Computed properties of RbLiZnTe2 (P3m1)

RbLiZnTe2 was modelled from NaLiZnTe2 (P3m1; itself a constructed crystal) by replacing Na by Rb.

The geometry is from r2SCAN (our DFT code, 500 eV cutoff) under symmetry constraints. Single-point runs followed with the hybrid HSE06 (VASP) and mBJ+SOC (VASP). Values from PBEsol (our DFT code) follow a separate relaxation.

Computing times, on virtual CPUs of a shared AMD EPYC server
Method | k-points | One run
r2SCAN (our DFT code) | 6×6×3 | 34 s on 1 CPU
PBEsol (our DFT code) | 6×6×3 | 14 s on 1 CPU
MVS (VASP) | 6×6×3 | not given
mBJ+SOC (VASP) | 6×6×3 | not given
HSE06 (VASP) | 4×4×2 | not given
CAM-B3LYP (our DFT code) | 4×4×2 | 56 s on 1 CPU
One run is the wall time to compute the 5-atom cell from scratch, at fixed geometry with those k-points, plus any analysis of its bands, orbitals and charges, which differs between methods.

The crystal is trigonal (P3m1). Its primitive cell in extended XYZ format, in Å:
5
Lattice="4.5503 0 0 -2.2751 3.9406 0 0 0 8.6423" pbc="T T T"
Li 0 2.627 3.011
Rb 0 0 8.503
Zn 2.275 1.314 4.908
Te 0 2.627 5.874
Te 2.275 1.314 2.301

Li has 4 Te at 2.72 to 2.86 Å; Zn has 4 Te at 2.61 to 2.80 Å.

Property | r2SCAN | HSE06 | PBEsol | mBJ+SOC
Band gap (eV) | 1.21 | 1.62 | 0.75 | 1.66
Formation energy (eV/atom) | −0.974 | n/a | −0.789 | n/a
Volume per atom (Å³) | 30.99 | n/a | 29.89 | n/a
Bulk modulus (GPa) | n/a | n/a | 26 | n/a
Harmonic-mean electron mass (m_e) | 0.164 | n/a | 0.126 | 0.235
Harmonic-mean hole mass (m_e) | 0.48 | n/a | 0.37 | 0.58

In r2SCAN the gap is direct; the valence edge is mainly Te p; the conduction edge is mainly Zn s and Te s. CAM-B3LYP typically makes a semiconductor's gap 2.5 eV too wide. The hybrid CAM-B3LYP in our DFT code disagrees on the band gap, giving 4.07 eV.

At 0 K, r2SCAN finds no imaginary vibration at the zone centre.